Relaxed surfaces of AgLiAl2Se4 (I-4)

Miller indices refer to the conventional cell with roughly a = 5.8 Å, c = 10.8 Å. A slab's termination, or an adsorbate's site, needn't be the most stable one. Unless it was free, the lattice is the bulk crystal's, which may come from another functional.

A (101) slab (3 Ag, 6 Al, 3 Li and 12 Se atoms), relaxed in r2SCAN+rVV10 with the first 10 atoms held:
24
Lattice="5.9121 0 0 -2.9561 6.1495 0 0 0 29.1766" pbc="T T F"
Se 1.433 5.324 11.608
Ag 2.956 3.307 12.384
Se 1.306 1.352 13.049
Li 0 5.672 13.68
Se -1.433 3.738 14.502
Al 0 1.887 14.976
Se 1.65 6.124 15.562
Al 2.956 4.251 16.272
Se 1.433 2.482 16.792
Ag 2.956 0.466 17.568
Se 0.933 4.119 7.598
Ag 2.776 5.623 8.114
Li 2.719 2.628 8.579
Se 1.637 0.514 9.402
Al 0.086 4.685 9.705
Se -1.319 2.829 10.354
Al -0.019 0.961 11.103
Se -1.657 4.657 18.211
Li 0.074 2.978 18.912
Se 4.627 0.931 19.61
Al 2.995 5.113 20.204
Al 2.621 1.243 20.758
Se 1.594 3.327 20.922
Se -1.364 5.673 21.879

A (100) slab (4 Ag, 8 Al, 4 Li and 16 Se atoms), relaxed in r2SCAN+rVV10 with the first 12 atoms held:
32
Lattice="5.9121 0 0 0 10.7847 0 0 0 26.3144" pbc="T T F"
Al 2.956 0 11.679
Al 0 2.696 11.679
Ag 2.956 5.392 11.679
Li 0 8.089 11.679
Se 4.389 1.395 12.985
Se 1.65 9.39 13.112
Se 1.306 3.997 13.202
Se 4.479 6.787 13.329
Ag 0 0 14.635
Li 2.956 2.696 14.635
Al 0 5.392 14.635
Al 2.956 8.089 14.635
Se 1.779 9.557 7.027
Se 4.301 6.64 7.36
Li 3.028 0.385 8.397
Al 2.777 8.065 8.47
Ag 0.31 10.172 8.995
Al 5.406 5.749 9.141
Se 1.397 6.758 10.048
Se 4.514 3.817 10.093
Se 4.124 9.339 10.178
Se 1.53 1.392 10.368
Se 1.426 6.784 15.946
Se 4.745 3.946 16.136
Se 4.354 9.209 16.222
Se 1.559 1.365 16.266
Al 3.462 0.357 17.173
Ag 2.646 4.78 17.32
Al 0.179 2.673 17.844
Li 5.84 5.777 17.918
Se 4.567 1.248 18.955
Se 1.177 4.165 19.288

A (101) slab (3 Ag, 6 Al, 3 Li and 12 Se atoms), relaxed in r2SCAN+rVV10 with the first 10 atoms held:
24
Lattice="5.9121 0 0 -2.9561 6.1495 0 0 0 29.1314" pbc="T T F"
Li 2.956 2.364 11.563
Se 1.523 0.43 12.384
Al 0 4.728 12.859
Se -1.306 2.816 13.445
Al 0 0.943 14.155
Se 1.433 5.324 14.675
Ag 2.956 3.307 15.451
Se 1.306 1.352 16.116
Li 0 5.672 16.747
Se -1.433 3.738 17.568
Se 1.44 3.168 7.165
Se -1.381 5.518 8.042
Al 2.543 1.477 8.245
Al -0.019 3.761 8.915
Se 4.428 1.905 9.562
Ag -2.819 6.004 10.191
Se 1.275 4.181 10.908
Al 0 1.902 18.039
Se 1.687 6.1 18.618
Al 3.038 4.26 19.431
Se 1.51 2.419 19.816
Ag -0.33 6.144 20.199
Li -0.031 3.329 21.476
Se -1.974 4.73 21.535

A (110) slab (3 Ag, 6 Al, 3 Li and 12 Se atoms), relaxed in r2SCAN+rVV10 with the first 8 atoms held:
24
Lattice="6.8231 0 0 -1.7003 6.6078 0 0 0 25.0943" pbc="T T F"
Se 3.609 2.378 11.381
Al 3.412 0 11.534
Li -0.85 3.304 11.534
Se -0.543 5.824 11.687
Se 2.834 5.932 13.535
Al 0 0 13.624
Ag 2.561 3.304 13.624
Se 0.084 2.386 13.714
Se -0.588 5.68 6.858
Se 3.667 2.69 7.439
Li 3.27 0.104 7.584
Al 5.72 3.752 7.935
Ag -1.49 6.304 9.206
Se 0.262 2.464 9.386
Al 2.52 3.285 9.436
Se 2.705 5.671 9.58
Se -0.58 5.668 15.51
Al -0.848 3.298 15.73
Se 3.716 2.494 15.884
Li 1.786 6.574 15.871
Ag 6.378 0.089 17.287
Al 2.28 3.688 17.311
Se 0.219 2.637 17.748
Se 2.505 5.758 18.177

A (102) slab (6 Ag, 12 Al, 6 Li and 24 Se atoms), relaxed in r2SCAN+rVV10 with the first 16 atoms held:
48
Lattice="5.9121 0 0 0 16.0038 0 0 0 24.5918" pbc="T T F"
Se 4.606 1.635 11.2
Se 4.389 13.795 11.184
Al 0 3.634 11.265
Li 0 7.635 11.265
Se 4.262 9.57 11.261
Ag 0 11.636 11.265
Al 0 15.637 11.265
Se 4.479 5.539 11.416
Se 1.433 3.609 13.176
Se 1.65 7.453 13.192
Ag 2.956 1.45 13.257
Al 2.956 5.451 13.257
Al 2.956 9.452 13.257
Li 2.956 13.453 13.257
Se 1.306 15.388 13.253
Se 1.523 11.357 13.408
Se 4.722 5.998 6.864
Se 4.258 2.21 6.97
Se 4.062 13.914 7.097
Se 4.351 9.809 7.364
Li 5.628 12.102 7.58
Ag 5.382 0.012 7.793
Al 5.447 3.924 7.783
Al 5.567 7.921 7.883
Li 2.988 1.755 9.097
Ag 3.256 5.796 9.067
Se 1.534 7.88 9.246
Se 1.636 11.848 9.21
Al 3.049 13.854 9.153
Se 1.34 3.857 9.29
Al 2.933 9.897 9.299
Se 1.52 15.731 9.431
Se 4.434 9.352 15.144
Se 4.618 13.232 15.14
Se 4.286 5.336 15.226
Se 4.601 1.236 15.34
Li 5.872 3.392 15.274
Al 0.005 15.185 15.25
Al 0.071 11.209 15.365
Ag 0.365 7.357 15.52
Al 2.547 1.239 16.41
Al 2.491 5.289 16.742
Ag 2.587 12.88 16.661
Li 2.662 9.198 17.046
Se 1.448 15.337 17.137
Se 1.564 3.177 17.273
Se 1.044 11.048 17.447
Se 1.534 7.023 17.804

A (001) slab (6 Ag, 12 Al, 6 Li and 24 Se atoms), relaxed in r2SCAN+rVV10 with the first 20 atoms held:
48
Lattice="5.9121 0 0 0 11.8242 0 0 0 30.5771" pbc="T T F"
Al 2.956 0 12.592
Li 0 2.956 12.592
Al 2.956 5.912 12.592
Li 0 8.868 12.592
Se 1.65 1.523 13.893
Se 4.262 4.389 13.893
Se 1.65 7.435 13.893
Se 4.262 10.301 13.893
Ag 0 0 15.289
Al 2.956 2.956 15.289
Ag 0 5.912 15.289
Al 2.956 8.868 15.289
Se 4.389 1.65 16.684
Se 1.523 4.262 16.684
Se 4.389 7.562 16.684
Se 1.523 10.174 16.684
Li 2.956 0 17.985
Al 0 2.956 17.985
Li 2.956 5.912 17.985
Al 0 8.868 17.985
Se 1.506 6.546 8.297
Se 4.861 10.402 8.294
Se 1.28 1.665 8.415
Se 4.666 4.521 8.586
Al 1.106 4.095 8.809
Li 2.985 11.713 9.112
Ag 3.201 8.531 9.155
Al 0.005 11.813 9.792
Ag 3.152 2.891 9.887
Al 5.734 6.17 9.921
Se 1.59 10.527 11.104
Se 4.555 1.273 11.346
Se 4.349 7.408 11.344
Se 1.283 4.651 11.377
Se 1.087 7.081 19.043
Se 4.802 10.564 19.238
Se 1.493 1.59 19.349
Se 4.544 4.453 19.371
Ag 3.046 8.267 20.032
Ag 2.431 3.691 20.73
Al 0.46 0.012 20.791
Al 5.751 6.002 20.833
Al 4.06 10.199 21.638
Se 1.725 10.062 21.78
Se 4.589 7.809 22.132
Se 4.784 0.453 22.423
Se 1.153 5.042 22.451
Li 2.123 7.313 22.679

A (101) slab (4 Ag, 8 Al, 4 Li and 16 Se atoms), relaxed in r2SCAN+rVV10 with the first 12 atoms held:
32
Lattice="5.9121 0 0 -2.9561 6.1495 0 0 0 34.3609" pbc="T T F"
Li 0 5.672 13.68
Se -1.433 3.738 14.502
Al 0 1.887 14.976
Se 1.65 6.124 15.562
Al 2.956 4.251 16.272
Se 1.433 2.482 16.792
Ag 2.956 0.466 17.568
Se -1.65 4.659 18.233
Li 0 2.83 18.865
Se 4.479 0.896 19.686
Al 2.956 5.194 20.161
Se 1.65 3.282 20.747
Se 0.948 4.088 7.583
Ag 2.799 5.584 8.104
Li 2.725 2.584 8.562
Se 1.652 0.475 9.408
Al 0.101 4.645 9.692
Se -1.303 2.782 10.328
Al -0.008 0.922 11.107
Se 1.447 5.275 11.597
Ag 3.007 3.278 12.362
Se 1.305 1.361 13.054
Al 2.959 1.408 21.445
Se -1.499 5.777 21.98
Ag 0.096 3.825 22.875
Se 4.286 1.85 23.368
Li 0.112 0.183 24.09
Se 1.757 4.283 24.853
Al 3.052 2.274 25.382
Al -0.297 4.566 25.922
Se 1.638 0.503 26.098
Se -1.302 2.835 27.049

A (110) slab (5 Ag, 10 Al, 5 Li and 20 Se atoms), relaxed in r2SCAN+rVV10 with the first 16 atoms held:
40
Lattice="6.8231 0 0 -1.7003 6.6078 0 0 0 33.4553" pbc="T T F"
Se 2.834 5.932 13.535
Al 0 0 13.624
Ag 2.561 3.304 13.624
Se 0.084 2.386 13.714
Se -0.653 5.682 15.561
Li 3.412 0 15.714
Al -0.85 3.304 15.714
Se 3.719 2.52 15.868
Se 0.272 2.628 17.715
Ag 0 0 17.805
Al 2.561 3.304 17.805
Se 2.646 5.689 17.894
Se 3.609 2.378 19.742
Al 3.412 0 19.895
Li -0.85 3.304 19.895
Se -0.543 5.824 20.048
Se -0.588 5.701 6.84
Se 3.656 2.719 7.429
Li 3.26 0.131 7.587
Al 5.709 3.781 7.928
Ag -1.519 6.342 9.168
Se 0.251 2.493 9.378
Al 2.51 3.312 9.425
Se 2.696 5.696 9.582
Se 3.595 2.399 11.368
Al 3.413 0.024 11.547
Li -0.84 3.3 11.554
Se -0.554 5.852 11.651
Se 2.817 5.955 21.926
Al 6.817 0.003 21.97
Ag 2.527 3.321 21.967
Se 0.054 2.389 22.073
Se -0.6 5.676 23.871
Al 5.949 3.308 24.091
Se 3.686 2.513 24.236
Li 1.752 6.596 24.259
Ag 6.355 0.09 25.648
Al 2.254 3.7 25.673
Se 0.194 2.642 26.105
Se 2.484 5.765 26.55
